Relaxed crystal structures

Be2P2O7 (Pnma), relaxed in r2SCAN:
{"group": "Pnma", "cell": {"a": 8.413, "b": 12.486, "c": 4.623}, "sites": [["Be", "8d", 0.2644, 0.068, 0.4545], ["P", "8d", 0.0977, 0.1354, -0.0533], ["O", "8d", 0.2074, 0.0548, 0.1097], ["O", "8d", 0.1232, 0.1208, 0.6273], ["O", "8d", 0.4282, 0.1291, 0.4608], ["O", "4c", 0.1641, 0.25, 0.0422]]}

Al2Si2O7 (Pnma), relaxed in r2SCAN:
{"group": "Pnma", "cell": {"a": 9.374, "b": 13.223, "c": 4.981}, "sites": [["Al", "8d", 0.2736, 0.0699, 0.4826], ["Si", "8d", 0.1023, 0.1397, 0.9851], ["O", "8d", 0.2008, 0.0526, 0.1506], ["O", "8d", 0.1438, 0.1226, 0.6776], ["O", "8d", 0.4383, 0.122, 0.4534], ["O", "4c", 0.1539, 0.25, 0.0929]]}

Na2S2O7 (C2), relaxed in HSEsol:
{"group": "C2", "cell": {"a": 6.886, "b": 8.997, "c": 4.765, "beta": 102.77}, "sites": [["Na", "2a", 0, 0.29, 0], ["Na", "2a", 0, 0.6691, 0], ["S", "4c", 0.1971, -0.0023, 0.4201], ["O", "2b", 0, 0.0699, 0.5], ["O", "4c", 0.3373, 0.9834, 0.6922], ["O", "4c", 0.2421, 0.1146, 0.2381], ["O", "4c", 0.1447, 0.8587, 0.279]]}

Na2S2O7 (P-1), relaxed in r2SCAN:
{"group": "P-1", "cell": {"a": 6.733, "b": 6.79, "c": 12.063, "alpha": 92.86, "beta": 91.74, "gamma": 89.65}, "sites": [["Na", "2i", 0.0822, 0.3482, 0.3572], ["Na", "2i", 0.2669, 0.6861, 0.1392], ["Na", "2i", 0.3261, 0.2642, 0.6351], ["Na", "2i", 0.357, 0.8897, 0.8762], ["S", "2i", 0.1651, 0.8135, 0.4035], ["S", "2i", 0.175, 0.1822, 0.0992], ["S", "2i", 0.2243, 0.3888, 0.8925], ["S", "2i", 0.4107, 0.7734, 0.607], ["O", "2i", -0.0106, 0.311, 0.5561], ["O", "2i", 0.0092, 0.8692, 0.8532], ["O", "2i", 0.0937, 0.9917, 0.3567], ["O", "2i", 0.0928, 0.2778, 0.9833], ["O", "2i", 0.072, 0.4103, 0.8068], ["O", "2i", 0.309, 0.701, 0.3381], ["O", "2i", 0.2885, 0.3351, 0.1601], ["O", "2i", 0.2786, 0.6187, 0.6376], ["O", "2i", 0.2889, 0.9019, 0.514], ["O", "2i", 0.2984, 0.0145, 0.0638], ["O", "2i", 0.2957, 0.5696, 0.9479], ["O", "2i", 0.4105, 0.2967, 0.4456], ["O", "2i", 0.3819, 0.2523, 0.8598], ["O", "2i", 0.5607, 0.0702, 0.3079]]}

K2S2O7 (C2/c), relaxed in r2SCAN:
{"group": "C2/c", "cell": {"a": 12.317, "b": 7.301, "c": 7.289, "beta": 93.46}, "sites": [["K", "8f", 0.1469, 0.1481, 0.3564], ["S", "8f", 0.1026, 0.3189, 0.8606], ["O", "4e", 0, 0.5756, 0.25], ["O", "8f", 0.0569, 0.2111, 0.0045], ["O", "8f", 0.1523, 0.2054, 0.7248], ["O", "8f", 0.1681, 0.4731, 0.9231]]}

Na2S2O7 (C2/c), relaxed in r2SCAN:
{"group": "C2/c", "cell": {"a": 11.86, "b": 6.782, "c": 6.648, "beta": 93.51}, "sites": [["Na", "8f", 0.1441, 0.1543, 0.3716], ["S", "8f", 0.1051, 0.314, 0.876], ["O", "4e", 0, 0.5769, 0.25], ["O", "8f", 0.0567, 0.2024, 0.0362], ["O", "8f", 0.158, 0.1868, 0.733], ["O", "8f", 0.1713, 0.483, 0.9406]]}
